Relaxed structures from a DFT study of an interstitial O2 molecule in amorphous In-Zn oxide (In:Zn = 1:1)

They can include metastable forms and reference structures, such as a clean host or a free molecule. Learned potentials proposed many of the starting structures, and made any amorphous part.

A periodic cell (In36O92Zn36, net moment 2 μB), relaxed in r2SCAN:
164
Lattice="12.8171 0 0 0 12.8171 0 0 0 12.8171" pbc="T T T"
O 6.677 0.541 0.057
O 12.769 1.103 0.058
In 1.894 2.128 0.192
O 1.25 6.003 0.189
Zn 6.783 7.44 0.166
O 8.235 5.238 0.257
O 11.219 6.122 0.256
O 12.703 8.913 0.336
O 4.492 10.397 0.526
O 3.985 2.545 0.574
In 8.026 2.122 0.725
O 9.906 3.207 0.816
O 7.361 9.201 0.793
Zn 11.391 10.168 0.858
O 1.024 11.334 0.934
In 5.414 4.422 1.048
In 6.354 11.406 0.986
Zn 12.776 7.106 1.094
In 3.089 11.887 1.222
Zn 9.548 12.271 1.211
O 2.702 7.91 1.349
Zn 2.461 4.91 1.358
O 6.324 6.244 1.562
Zn 1.319 9.43 1.606
O 1.111 3.558 1.652
In 10.096 5.029 1.748
O 11.288 11.906 1.912
In 0.261 0.195 2.128
O 2.295 0.868 2.102
O 6.347 2.779 2.146
In 4.21 8.931 2.161
O 8.129 11.373 2.169
O 4.945 12.497 2.294
In 4.381 1.778 2.468
O 9.241 6.967 2.518
O 10.491 9.41 2.527
O 3.944 4.577 2.614
In 8.377 9.179 2.566
O 8.733 1.399 2.831
O 2.712 10.304 2.781
O 0.194 7.835 2.901
Zn 7.509 6.078 3.078
O 5.824 9.639 3.154
O 8.547 4.422 3.313
O 11.463 5.023 3.357
O 12.267 1.624 3.517
In 0.299 3.675 3.528
In 11.057 7.636 3.597
Zn 7.517 2.767 3.702
Zn 8.169 12.587 3.721
In 11.279 10.937 3.803
Zn 10.363 1.55 3.912
Zn 5.168 11.392 3.927
Zn 1.652 7.459 4.084
O 0.38 11.758 4.084
O 4.079 2.047 4.424
In 4.093 5.553 4.384
O 3.664 7.65 4.438
O 1.819 5.498 4.535
O 6.221 6.408 4.525
Zn 6.004 8.322 4.594
O 8.122 8.914 4.615
Zn 2.022 10.726 4.562
O 9.996 12.393 4.614
In 9.867 4.872 4.909
O 6.776 12.053 4.881
Zn 0.147 0.641 5.167
Zn 3.449 0.521 5.291
O 11.229 9.438 5.251
O 3.771 11.456 5.277
O 10.169 2.852 5.434
O 10.414 6.785 5.35
O 6.961 2.116 5.5
O 1.47 9.016 5.504
O 0.334 3.309 5.577
Zn 7.354 10.42 5.724
Zn 5.129 2.725 5.87
O 1.762 0.633 6.086
O 4.838 4.603 6.202
O 5.703 9.411 6.169
In 9.456 8.425 6.29
O 8.291 4.812 6.365
In 1.185 4.978 6.495
In 3.259 8.185 6.51
Zn 6.899 0.311 6.554
In 6.656 5.983 6.572
In 10.208 12.072 6.699
O 11.808 0.593 6.808
In 8.445 2.815 6.842
In 12.635 9.334 6.828
In 11.72 2.741 7.035
O 8.869 10.46 6.952
Zn 4.671 11.032 7.026
O 4.328 1.485 7.23
O 8.76 0.658 7.282
O 2.286 6.518 7.418
O 7.83 7.609 7.422
O 4.982 6.952 7.453
O 11.016 8.207 7.739
In 2.257 1.64 7.772
O 12.315 4.867 7.805
O 3.504 9.728 7.832
O 6.27 11.779 7.801
Zn 5.962 8.655 7.889
O 2.292 3.798 7.995
O 11.631 10.985 8.022
In 3.954 5.145 8.146
O 10.066 3.019 8.281
O 0.868 8.783 8.528
O 0.285 2.051 8.594
O 7.205 2.475 8.627
Zn 7.844 10.96 8.653
Zn 5.315 1.91 8.8
In 11.778 6.683 8.915
In 12.621 12.731 8.942
O 1.992 12.682 8.992
Zn 10.795 9.613 9.221
In 9.101 1.384 9.319
Zn 1.89 7.209 9.359
In 2.13 10.3 9.35
In 8.221 7.387 9.504
O 4.853 3.736 9.581
In 0.697 3.843 9.597
O 6.843 5.781 9.627
O 8.877 9.545 9.645
O 6.188 8.616 9.745
O 9.966 6.074 9.806
Zn 10.16 4.161 9.889
O 3.512 6.153 10.035
O 8.385 12.358 10.01
O 0.515 5.933 10.127
O 11.032 0.633 10.19
Zn 5.33 6.865 10.22
In 6.986 3.823 10.279
O 3.792 10.971 10.337
Zn 3.393 0.013 10.453
O 5.149 0.906 10.459
O 11.461 8.285 10.532
O 0.366 11.068 10.525
O 8.935 2.9 10.795
O 2.127 8.533 10.916
Zn 6.723 12.674 10.937
O 11.798 3.741 11.011
Zn 3.59 4.249 11.008
O 1.955 3.251 11.184
Zn 0.247 9.114 11.248
Zn 9.998 12.202 11.217
In 4.978 9.692 11.288
Zn 10.347 7.101 11.643
O 8.412 7.601 11.668
In 8.375 9.682 11.724
O 6.671 10.881 11.67
O 8.59 5.147 11.909
Zn 12.692 5.192 11.968
O 5.046 7.742 12.034
Zn 0.776 12.21 12.006
O 2.604 0.227 12.196
Zn 5.243 1.772 12.2
In 11.023 2.134 12.155
In 2.965 7.09 12.229
O 6.508 3.348 12.274
O 9.996 10.748 12.435
O 9.504 0.744 12.642
O 3.852 5.198 12.676

A periodic cell (In36O92Zn36, net moment 2 μB), relaxed in HSE06:
164
Lattice="12.8171 0 0 0 12.8171 0 0 0 12.8171" pbc="T T T"
O 6.697 0.568 0.037
O 12.766 1.117 0.072
In 1.891 2.136 0.204
O 8.244 5.262 0.222
O 1.26 6.008 0.202
Zn 6.778 7.456 0.169
O 11.226 6.117 0.258
O 12.693 8.921 0.351
O 4.516 10.47 0.481
O 3.98 2.546 0.585
In 8.027 2.141 0.725
O 9.884 3.24 0.8
O 7.361 9.215 0.795
Zn 11.354 10.152 0.863
O 1.046 11.346 0.922
In 6.372 11.462 0.952
In 5.415 4.444 1.065
Zn 12.778 7.107 1.106
In 3.093 11.922 1.209
Zn 9.566 12.28 1.212
O 2.723 7.947 1.326
Zn 2.467 4.91 1.375
O 6.338 6.245 1.553
Zn 1.339 9.448 1.575
O 1.127 3.549 1.681
In 10.111 5.035 1.77
O 11.3 11.895 1.916
In 4.247 9.004 2.029
In 0.268 0.177 2.124
O 2.288 0.87 2.098
O 6.351 2.787 2.132
O 8.116 11.39 2.147
O 4.956 12.51 2.274
In 4.397 1.781 2.461
O 9.273 6.951 2.511
O 10.459 9.429 2.535
O 3.956 4.612 2.632
In 8.344 9.2 2.576
O 2.744 10.319 2.747
O 8.738 1.404 2.827
O 0.165 7.8 2.927
Zn 7.509 6.1 3.082
O 5.799 9.608 3.154
O 8.543 4.436 3.32
O 11.45 4.942 3.369
O 12.264 1.587 3.518
In 0.265 3.616 3.526
In 11.026 7.673 3.606
Zn 7.522 2.776 3.695
Zn 8.178 12.588 3.711
In 11.278 10.934 3.803
Zn 10.358 1.546 3.933
Zn 5.182 11.394 3.908
Zn 1.627 7.459 4.13
O 0.384 11.731 4.072
O 4.116 2.023 4.408
In 4.073 5.544 4.418
O 6.206 6.414 4.525
Zn 2.049 10.706 4.537
O 1.84 5.521 4.592
O 3.675 7.636 4.563
Zn 5.754 8.297 4.606
O 8.18 8.903 4.598
O 10.007 12.381 4.618
In 9.859 4.868 4.908
O 6.798 12.026 4.872
Zn 0.146 0.594 5.171
O 11.237 9.436 5.246
Zn 3.453 0.527 5.308
O 10.406 6.778 5.336
O 3.784 11.462 5.26
O 10.164 2.855 5.441
O 6.973 2.11 5.5
O 1.46 9.022 5.514
O 0.324 3.312 5.572
Zn 7.38 10.365 5.673
Zn 5.136 2.717 5.869
O 1.762 0.661 6.077
O 4.83 4.595 6.208
O 5.742 9.409 6.182
In 9.454 8.407 6.291
O 8.273 4.804 6.354
Zn 6.931 0.283 6.541
In 1.183 4.954 6.51
In 6.655 5.992 6.543
In 3.181 8.164 6.589
In 10.207 12.065 6.699
O 11.805 0.582 6.806
In 8.439 2.817 6.84
In 12.623 9.34 6.825
O 8.881 10.453 6.943
In 11.717 2.728 7.025
Zn 4.698 11.007 6.997
O 4.302 1.504 7.236
O 8.778 0.657 7.281
O 7.845 7.582 7.439
O 2.275 6.484 7.461
O 4.993 6.913 7.48
O 11.033 8.187 7.722
In 2.241 1.639 7.768
O 12.313 4.86 7.798
O 3.535 9.716 7.849
O 6.27 11.787 7.807
Zn 5.954 8.617 7.89
O 2.284 3.787 8.01
O 11.634 10.98 8.011
In 3.953 5.128 8.155
O 10.067 3.017 8.263
O 0.914 8.795 8.478
O 0.275 2.051 8.584
O 7.2 2.477 8.614
Zn 7.858 10.971 8.636
Zn 5.309 1.911 8.797
In 11.759 6.656 8.9
In 12.616 12.725 8.936
O 1.975 12.692 8.986
Zn 10.785 9.59 9.202
In 9.113 1.393 9.306
Zn 1.867 7.183 9.386
In 2.132 10.285 9.351
In 8.216 7.38 9.519
O 4.851 3.74 9.586
In 0.686 3.823 9.603
O 8.874 9.542 9.647
O 6.859 5.785 9.729
O 9.965 6.07 9.802
O 6.186 8.611 9.752
Zn 10.165 4.148 9.881
O 3.514 6.145 10.048
O 8.385 12.382 9.996
O 0.485 5.907 10.118
O 11.035 0.623 10.171
Zn 5.325 6.863 10.242
In 6.977 3.809 10.27
O 3.76 10.956 10.363
Zn 3.386 0.006 10.451
O 5.136 0.913 10.463
O 11.48 8.276 10.508
O 0.383 11.068 10.522
O 8.917 2.9 10.764
O 2.104 8.506 10.915
Zn 6.721 12.691 10.915
O 11.794 3.727 11.021
Zn 3.576 4.26 11.016
O 1.934 3.271 11.205
Zn 9.974 12.231 11.219
Zn 0.242 9.123 11.259
In 5.009 9.71 11.256
Zn 10.368 7.111 11.636
O 8.434 7.618 11.672
In 8.379 9.684 11.722
O 6.69 10.893 11.658
O 8.633 5.137 11.921
Zn 12.698 5.199 11.969
O 5.027 7.788 12.05
Zn 0.785 12.224 12
O 2.602 0.252 12.195
Zn 5.253 1.799 12.201
In 11.029 2.148 12.181
In 2.965 7.088 12.231
O 6.514 3.37 12.276
O 9.983 10.76 12.427
O 9.519 0.77 12.653
O 3.861 5.208 12.687

A periodic cell (In36O92Zn36, charge -1, net moment 1 μB), relaxed in r2SCAN:
164
Lattice="12.8171 0 0 0 12.8171 0 0 0 12.8171" pbc="T T T"
O 12.799 1.104 0.037
O 6.695 0.546 0.053
In 1.921 2.125 0.154
O 1.337 5.977 0.16
Zn 6.89 7.369 0.173
O 8.108 5.288 0.264
O 11.269 6.14 0.254
O 12.767 8.915 0.327
O 3.99 2.557 0.538
O 4.549 10.39 0.52
In 8.053 2.125 0.699
O 9.945 3.157 0.823
O 7.416 9.187 0.779
Zn 11.434 10.139 0.858
O 1.089 11.337 0.937
In 5.548 4.513 1.035
Zn 0.066 7.101 1.043
In 6.399 11.411 0.983
In 3.15 11.896 1.225
Zn 9.595 12.254 1.197
Zn 2.553 4.878 1.349
O 2.769 7.917 1.302
O 1.146 3.573 1.626
In 9.924 5.061 1.58
Zn 1.407 9.432 1.57
O 6.165 6.441 1.692
O 11.341 11.884 1.884
In 0.302 0.206 2.102
O 2.331 0.883 2.09
O 6.39 2.828 2.108
In 4.306 8.879 2.14
O 8.178 11.373 2.162
O 4.984 12.531 2.277
In 4.414 1.848 2.436
O 9.175 7.02 2.454
O 4.028 4.548 2.616
In 8.416 9.187 2.566
O 10.566 9.379 2.576
O 8.725 1.427 2.82
O 2.796 10.282 2.766
O 0.258 7.822 2.872
Zn 7.466 6.132 3.092
O 5.875 9.671 3.15
O 11.389 5.106 3.218
O 8.512 4.481 3.306
In 0.204 3.69 3.432
In 11.088 7.449 3.372
O 12.27 1.632 3.481
Zn 7.527 2.795 3.694
Zn 8.193 12.603 3.706
In 11.328 10.959 3.783
Zn 10.361 1.565 3.9
Zn 5.182 11.415 3.91
O 0.444 11.781 4.049
Zn 1.703 7.488 4.085
O 4.203 2.052 4.408
In 4.166 5.583 4.372
O 3.729 7.698 4.414
O 1.926 5.562 4.546
Zn 2.067 10.709 4.525
O 6.261 6.439 4.607
Zn 6.036 8.349 4.598
O 8.151 8.969 4.617
O 10.023 12.436 4.567
In 9.871 4.936 4.867
O 6.788 12.092 4.866
Zn 0.173 0.628 5.141
Zn 3.467 0.559 5.232
O 10.482 6.885 5.251
O 3.777 11.501 5.26
O 10.2 2.909 5.388
O 7.016 2.158 5.512
O 0.263 3.456 5.484
O 1.48 9.027 5.497
O 11.179 9.863 5.516
Zn 7.359 10.462 5.716
Zn 5.176 2.744 5.896
O 1.8 0.855 6.007
O 4.892 4.625 6.223
In 9.52 8.5 6.247
O 5.694 9.46 6.155
O 8.37 4.861 6.379
Zn 6.968 0.334 6.547
In 1.23 5.015 6.466
In 3.311 8.21 6.5
In 10.28 11.996 6.646
In 6.707 5.992 6.659
O 11.848 0.585 6.767
In 8.511 2.849 6.837
In 12.687 9.392 6.875
In 11.769 2.747 6.985
O 8.837 10.492 6.975
Zn 4.681 11.087 7.029
O 8.838 0.664 7.247
O 4.393 1.522 7.268
O 2.326 6.55 7.42
O 7.884 7.671 7.381
O 5.003 7.006 7.458
O 11.057 8.221 7.719
In 2.328 1.662 7.785
O 12.377 4.888 7.803
Zn 6.042 8.697 7.849
O 3.455 9.808 7.773
O 6.29 11.818 7.79
O 2.33 3.825 7.965
In 3.996 5.162 8.148
O 11.657 11.028 8.12
O 10.142 3.026 8.261
O 0.327 2.066 8.559
O 0.882 8.782 8.565
O 7.302 2.546 8.658
Zn 7.863 10.986 8.66
Zn 5.412 1.984 8.821
In 11.827 6.703 8.903
O 2.033 12.696 8.974
In 12.662 12.757 8.952
Zn 10.832 9.615 9.248
In 9.164 1.381 9.282
O 6.874 5.803 9.415
Zn 1.934 7.208 9.357
In 2.171 10.295 9.378
In 8.276 7.411 9.457
O 4.929 3.785 9.587
In 0.737 3.865 9.571
O 8.915 9.561 9.645
O 9.998 6.067 9.744
O 6.234 8.659 9.705
Zn 10.221 4.162 9.889
O 3.563 6.17 10.037
O 8.422 12.375 9.998
O 0.557 5.947 10.128
Zn 5.395 6.891 10.147
O 11.083 0.636 10.206
In 7.135 3.93 10.331
O 3.858 10.962 10.325
Zn 3.45 0.006 10.435
O 5.19 0.91 10.437
O 11.473 8.258 10.539
O 0.432 11.056 10.538
O 9.063 2.846 10.803
O 2.173 8.532 10.915
Zn 6.767 12.693 10.94
O 11.862 3.746 11.003
Zn 3.665 4.233 11.013
O 2.015 3.247 11.141
Zn 0.273 9.087 11.227
Zn 10.025 12.192 11.207
In 5.048 9.689 11.29
Zn 10.325 6.995 11.612
O 8.425 7.591 11.616
In 8.42 9.666 11.725
O 6.731 10.893 11.666
O 8.604 5.097 11.861
Zn 12.74 5.188 11.969
O 5.139 7.721 11.987
Zn 0.825 12.202 12.008
In 11.022 2.13 12.111
O 2.651 0.218 12.179
Zn 5.258 1.784 12.176
O 6.519 3.319 12.239
In 3.054 7.079 12.197
O 10.052 10.726 12.425
O 9.525 0.713 12.633
O 3.94 5.194 12.672

A periodic cell (In36O92Zn36, charge -1, net moment 1 μB), relaxed in HSE06:
164
Lattice="12.8171 0 0 0 12.8171 0 0 0 12.8171" pbc="T T T"
O 6.715 0.562 0.047
O 12.797 1.115 0.048
In 1.915 2.132 0.165
O 1.348 5.985 0.174
Zn 6.887 7.389 0.168
O 8.16 5.269 0.255
O 11.277 6.135 0.252
O 12.761 8.921 0.338
O 4.566 10.452 0.486
O 3.986 2.551 0.55
In 8.06 2.136 0.704
O 9.942 3.161 0.822
O 7.425 9.197 0.784
Zn 11.403 10.119 0.867
O 1.105 11.352 0.924
In 5.54 4.513 1.045
In 6.415 11.447 0.963
Zn 0.065 7.102 1.053
In 3.15 11.929 1.21
Zn 9.614 12.253 1.197
O 2.788 7.953 1.284
Zn 2.556 4.878 1.364
Zn 1.422 9.453 1.534
In 9.939 5.061 1.587
O 1.151 3.568 1.651
O 6.2 6.411 1.661
O 11.352 11.869 1.897
In 4.321 8.957 2.042
In 0.303 0.194 2.099
O 2.321 0.883 2.084
O 6.393 2.829 2.099
O 8.174 11.375 2.145
O 4.988 12.538 2.259
In 4.432 1.84 2.428
O 9.194 7.017 2.45
O 4.036 4.583 2.631
In 8.412 9.184 2.569
O 10.557 9.379 2.586
O 2.808 10.303 2.739
O 8.726 1.422 2.824
O 0.237 7.781 2.895
Zn 7.473 6.137 3.086
O 5.847 9.659 3.147
O 11.374 5.077 3.218
O 8.514 4.484 3.307
In 0.157 3.651 3.42
In 11.072 7.454 3.39
O 12.262 1.608 3.477
Zn 7.532 2.795 3.691
Zn 8.205 12.589 3.698
In 11.332 10.946 3.792
Zn 10.355 1.552 3.92
Zn 5.191 11.427 3.902
O 0.445 11.763 4.049
Zn 1.69 7.491 4.123
O 4.253 2.023 4.389
In 4.151 5.585 4.397
O 3.741 7.697 4.508
Zn 2.086 10.691 4.511
O 1.955 5.589 4.609
O 6.248 6.445 4.589
Zn 5.869 8.34 4.597
O 8.178 8.957 4.601
O 10.034 12.415 4.576
In 9.861 4.921 4.863
O 6.807 12.073 4.861
Zn 0.175 0.596 5.143
Zn 3.454 0.574 5.24
O 10.461 6.863 5.246
O 3.778 11.518 5.252
O 10.187 2.907 5.396
O 7.027 2.156 5.521
O 0.214 3.503 5.471
O 1.476 9.033 5.511
O 11.195 9.816 5.494
Zn 7.378 10.422 5.684
Zn 5.179 2.74 5.895
O 1.794 0.961 5.973
O 4.888 4.624 6.222
In 9.519 8.486 6.24
O 5.723 9.461 6.167
O 8.347 4.85 6.362
Zn 6.991 0.316 6.538
In 1.229 5 6.484
In 6.704 6.002 6.612
In 3.264 8.187 6.555
In 10.278 12.003 6.652
O 11.847 0.583 6.763
In 8.503 2.853 6.845
In 12.675 9.387 6.873
In 11.765 2.743 6.977
O 8.856 10.488 6.961
Zn 4.697 11.064 7.008
O 8.852 0.665 7.255
O 4.372 1.546 7.279
O 7.896 7.646 7.391
O 2.322 6.528 7.455
O 5.014 6.975 7.467
O 11.066 8.202 7.705
In 2.315 1.672 7.782
O 12.381 4.887 7.81
Zn 6.043 8.66 7.848
O 3.473 9.793 7.787
O 6.293 11.819 7.79
O 2.323 3.825 7.979
O 11.661 11.028 8.101
O 10.143 3.027 8.247
In 4 5.152 8.154
O 0.317 2.072 8.548
O 0.902 8.789 8.534
Zn 7.88 10.999 8.644
O 7.302 2.551 8.661
Zn 5.407 1.992 8.83
In 11.813 6.687 8.899
In 12.66 12.755 8.944
O 2.017 12.715 8.958
Zn 10.821 9.595 9.224
In 9.175 1.39 9.276
Zn 1.916 7.184 9.378
In 2.169 10.269 9.381
O 6.883 5.808 9.5
In 8.27 7.403 9.467
O 4.925 3.792 9.591
In 0.725 3.853 9.576
O 8.91 9.558 9.645
O 9.996 6.066 9.736
O 6.226 8.658 9.71
Zn 10.228 4.155 9.889
O 3.566 6.164 10.046
O 8.423 12.395 9.99
O 0.532 5.929 10.127
O 11.089 0.629 10.192
Zn 5.391 6.893 10.171
In 7.138 3.921 10.338
O 3.824 10.948 10.346
Zn 3.441 -0.001 10.428
O 5.18 0.911 10.445
O 11.482 8.251 10.521
O 0.448 11.059 10.53
O 9.06 2.841 10.787
O 2.151 8.508 10.914
Zn 6.77 12.705 10.932
O 11.862 3.733 11.013
Zn 3.647 4.248 11.014
O 1.993 3.265 11.161
Zn 0.263 9.092 11.234
Zn 10.008 12.213 11.209
In 5.07 9.709 11.265
Zn 10.332 6.994 11.605
O 8.437 7.609 11.616
In 8.424 9.67 11.721
O 6.746 10.899 11.663
O 8.623 5.098 11.868
Zn 12.75 5.191 11.973
O 5.118 7.764 12.001
Zn 0.833 12.216 12
In 11.024 2.136 12.123
O 2.65 0.243 12.175
Zn 5.269 1.798 12.181
O 6.526 3.33 12.244
In 3.054 7.078 12.202
O 10.045 10.731 12.417
O 9.538 0.726 12.644
O 3.946 5.2 12.68

A periodic cell (In36O92Zn36, charge -2), relaxed in r2SCAN:
164
Lattice="12.8171 0 0 0 12.8171 0 0 0 12.8171" pbc="T T T"
O 0.089 1.025 0.075
In 1.968 2.101 0.209
In 8.098 2.425 0.212
O 8.28 4.776 0.235
O 1.277 5.986 0.189
O 11.249 6.131 0.267
Zn 6.765 7.449 0.266
O 12.703 8.975 0.39
O 4.643 10.404 0.518
O 4.017 2.534 0.567
O 7.46 9.284 0.742
O 10.143 3.065 0.825
O 7.173 5.55 0.797
In 5.414 4.36 0.947
Zn 11.32 10.22 0.873
In 6.499 11.48 0.94
O 1.142 11.317 0.985
Zn 0.022 7.15 1.05
O 2.744 7.975 1.289
In 3.215 11.842 1.261
Zn 2.491 4.917 1.372
Zn 9.581 12.789 1.534
In 9.92 4.989 1.59
Zn 1.439 9.429 1.587
O 1.156 3.543 1.657
O 11.305 11.956 1.897
O 6.421 2.759 2.002
O 5.854 7.218 2.047
O 2.385 0.839 2.116
In 4.456 8.805 2.073
In 0.354 0.162 2.164
O 8.225 11.465 2.178
O 5.061 12.528 2.261
In 4.499 1.767 2.443
O 9.146 7.024 2.392
O 4.035 4.623 2.568
In 8.338 9.248 2.587
O 10.513 9.408 2.593
O 2.901 10.252 2.789
O 8.869 1.362 2.892
Zn 7.358 6.183 2.92
O 0.207 7.801 2.906
O 11.362 5.069 3.246
O 5.944 9.783 3.206
O 8.47 4.518 3.312
In 11.013 7.447 3.337
O 12.316 1.613 3.522
Zn 7.592 2.768 3.542
In 0.22 3.702 3.476
In 11.311 10.949 3.79
Zn 8.177 12.6 3.815
Zn 5.167 11.412 3.918
Zn 10.43 1.55 4.037
Zn 1.678 7.461 4.082
O 0.443 11.74 4.064
O 4.166 2.084 4.383
In 4.175 5.585 4.356
O 1.861 5.497 4.503
O 3.676 7.65 4.482
Zn 5.999 8.312 4.514
Zn 2.098 10.677 4.517
O 6.261 6.392 4.607
O 8.162 8.936 4.633
O 10.04 12.413 4.629
In 9.81 4.953 4.87
O 6.764 12.097 4.943
Zn 0.157 0.597 5.182
O 10.459 6.891 5.243
Zn 3.489 0.582 5.269
O 3.778 11.515 5.281
O 7.048 2.145 5.426
O 10.207 2.933 5.446
O 0.25 3.397 5.532
O 1.457 9.02 5.504
O 11.154 9.893 5.564
Zn 7.324 10.406 5.678
Zn 5.228 2.733 5.832
O 1.791 0.795 6.02
O 5.669 9.41 6.141
O 4.866 4.596 6.202
In 9.496 8.483 6.272
O 8.369 4.848 6.445
In 1.177 5.001 6.458
In 3.284 8.197 6.518
Zn 6.982 0.299 6.611
In 6.685 5.976 6.627
In 10.275 11.946 6.691
O 11.826 0.572 6.811
In 8.49 2.817 6.813
In 12.66 9.357 6.882
In 11.728 2.747 7.048
O 8.786 10.474 6.977
Zn 4.68 11.057 7.025
O 4.344 1.499 7.174
O 8.846 0.653 7.257
O 2.277 6.525 7.407
O 7.864 7.629 7.405
O 4.977 6.972 7.466
O 11.031 8.184 7.74
In 2.282 1.657 7.774
O 12.322 4.87 7.807
Zn 6.032 8.661 7.834
O 3.448 9.788 7.795
O 6.248 11.811 7.864
O 2.269 3.808 7.964
In 3.942 5.147 8.099
O 11.627 11.005 8.182
O 10.082 3.018 8.341
O 0.867 8.75 8.549
O 0.291 2.05 8.594
O 7.227 2.459 8.575
Zn 5.332 1.885 8.75
Zn 7.834 10.936 8.672
In 11.748 6.644 8.938
O 2.006 12.705 8.981
In 12.638 12.738 8.998
In 9.133 1.378 9.312
Zn 10.808 9.581 9.298
O 6.811 5.795 9.449
Zn 1.867 7.164 9.366
In 2.144 10.224 9.399
O 4.824 3.723 9.479
In 8.23 7.376 9.492
In 0.713 3.836 9.601
O 8.878 9.498 9.62
O 6.199 8.635 9.695
O 9.935 6.01 9.838
Zn 10.139 4.115 10.008
O 3.513 6.137 10.011
O 8.444 12.359 9.975
O 0.509 5.896 10.145
Zn 5.321 6.898 10.145
In 6.947 3.879 10.165
O 11.072 0.672 10.26
O 5.142 0.851 10.372
O 3.794 10.913 10.375
Zn 3.402 12.78 10.415
O 11.462 8.191 10.544
O 0.446 11.046 10.561
O 8.811 2.896 10.848
O 2.074 8.489 10.918
Zn 6.751 12.675 10.856
O 11.825 3.704 11.026
Zn 3.619 4.234 10.969
O 1.999 3.199 11.164
Zn 0.194 9.097 11.294
In 5.081 9.702 11.295
Zn 9.997 12.186 11.266
O 8.388 7.529 11.64
O 6.771 10.894 11.603
Zn 10.273 7.008 11.677
In 8.455 9.629 11.714
O 6.294 3.31 12.033
Zn 12.684 5.181 11.996
O 5.075 7.725 11.973
Zn 0.917 12.138 12.044
Zn 5.182 1.674 12.141
O 2.73 0.201 12.215
In 11.202 2.02 12.17
In 2.995 7.097 12.221
O 10.232 10.555 12.15
O 9.552 0.731 12.611
O 3.854 5.191 12.646
O 6.751 0.606 12.748

A periodic cell (In36O92Zn36, charge -2), relaxed in HSE06:
164
Lattice="12.8171 0 0 0 12.8171 0 0 0 12.8171" pbc="T T T"
O 0.088 1.035 0.085
In 1.965 2.1 0.22
In 8.105 2.44 0.171
O 1.288 5.991 0.203
O 8.244 4.793 0.267
O 11.248 6.125 0.264
Zn 6.779 7.456 0.265
O 12.7 8.974 0.406
O 4.664 10.443 0.497
O 4.012 2.528 0.578
O 7.478 9.303 0.735
O 10.116 3.088 0.791
O 7.15 5.541 0.8
Zn 11.29 10.203 0.88
In 6.513 11.503 0.92
In 5.404 4.343 0.95
O 1.161 11.325 0.967
Zn 0.021 7.144 1.067
In 3.222 11.86 1.25
O 2.773 8.004 1.27
Zn 2.495 4.918 1.393
Zn 1.469 9.444 1.539
Zn 9.593 12.802 1.543
In 9.903 4.997 1.585
O 1.162 3.536 1.683
O 11.312 11.942 1.909
O 6.41 2.754 1.998
In 4.489 8.851 2.01
O 2.374 0.831 2.106
O 5.885 7.287 2.053
In 0.358 0.136 2.16
O 8.219 11.473 2.164
O 5.064 12.533 2.242
In 4.514 1.755 2.436
O 9.154 7.011 2.38
O 4.054 4.681 2.573
In 8.304 9.258 2.594
O 10.491 9.408 2.602
O 2.92 10.266 2.762
O 8.88 1.353 2.912
Zn 7.351 6.2 2.926
O 0.174 7.74 2.934
O 11.327 5.019 3.234
O 5.94 9.796 3.214
O 8.455 4.523 3.315
In 10.981 7.454 3.345
In 0.135 3.634 3.444
O 12.3 1.572 3.519
Zn 7.596 2.765 3.53
In 11.309 10.931 3.794
Zn 8.186 12.582 3.811
Zn 5.176 11.431 3.915
Zn 10.42 1.522 4.081
Zn 1.663 7.474 4.124
O 0.444 11.715 4.059
O 4.205 2.063 4.365
In 4.161 5.601 4.381
O 3.713 7.683 4.54
Zn 5.853 8.312 4.509
Zn 2.123 10.658 4.5
O 1.937 5.556 4.587
O 6.244 6.401 4.6
O 8.202 8.936 4.623
O 10.048 12.384 4.643
In 9.794 4.938 4.86
O 6.783 12.08 4.946
Zn 0.16 0.546 5.186
O 10.433 6.87 5.231
Zn 3.48 0.6 5.288
O 3.777 11.534 5.276
O 7.057 2.14 5.438
O 10.196 2.932 5.458
O 0.199 3.465 5.5
O 1.459 9.021 5.516
O 11.173 9.867 5.556
Zn 7.337 10.373 5.66
Zn 5.231 2.734 5.827
O 1.782 0.91 5.986
O 4.869 4.599 6.205
O 5.689 9.411 6.157
In 9.5 8.471 6.268
O 8.349 4.836 6.428
In 1.183 4.996 6.469
Zn 7.003 0.284 6.606
In 6.686 5.982 6.592
In 3.259 8.178 6.559
In 10.279 11.942 6.698
O 11.824 0.572 6.804
In 8.485 2.818 6.819
In 12.658 9.351 6.882
In 11.729 2.753 7.034
O 8.804 10.467 6.972
Zn 4.691 11.036 7.012
O 4.326 1.52 7.182
O 8.862 0.651 7.265
O 2.283 6.512 7.439
O 7.878 7.605 7.413
O 4.99 6.946 7.472
O 11.041 8.167 7.726
In 2.271 1.675 7.772
O 12.33 4.875 7.808
Zn 6.043 8.624 7.834
O 3.447 9.78 7.801
O 6.253 11.81 7.864
O 2.264 3.812 7.974
In 3.948 5.14 8.102
O 11.637 11.009 8.171
O 10.085 3.017 8.331
O 0.875 8.744 8.53
O 0.276 2.066 8.576
O 7.228 2.459 8.576
Zn 7.853 10.949 8.662
Zn 5.328 1.885 8.753
In 11.739 6.632 8.932
O 1.99 12.746 8.974
In 12.639 12.744 8.988
In 9.147 1.385 9.304
Zn 10.804 9.564 9.276
Zn 1.855 7.134 9.382
In 2.144 10.177 9.414
O 4.822 3.726 9.481
O 6.825 5.797 9.52
In 8.228 7.371 9.501
In 0.7 3.825 9.606
O 8.878 9.492 9.618
O 6.197 8.632 9.7
O 9.937 6.01 9.833
Zn 10.145 4.111 10.005
O 3.522 6.127 10.016
O 8.451 12.379 9.97
O 0.487 5.877 10.143
In 6.934 3.87 10.159
Zn 5.324 6.896 10.167
O 11.084 0.672 10.251
O 5.132 0.845 10.374
O 3.767 10.89 10.394
Zn 3.395 12.762 10.406
O 11.471 8.186 10.528
O 0.471 11.043 10.552
O 8.798 2.899 10.83
Zn 6.753 12.681 10.845
O 2.06 8.458 10.921
O 11.823 3.693 11.033
Zn 3.599 4.244 10.969
O 1.977 3.212 11.181
Zn 0.187 9.096 11.306
In 5.101 9.713 11.281
Zn 9.994 12.202 11.268
O 8.401 7.546 11.639
O 6.782 10.897 11.592
Zn 10.284 7.011 11.668
In 8.46 9.634 11.706
O 6.3 3.305 12.03
Zn 12.69 5.187 12
O 5.067 7.753 11.983
Zn 0.931 12.151 12.034
Zn 5.187 1.672 12.144
O 10.225 10.56 12.142
O 2.737 0.217 12.211
In 11.21 2.025 12.179
In 3.003 7.092 12.23
O 9.571 0.745 12.617
O 6.769 0.613 12.737
O 3.863 5.193 12.651
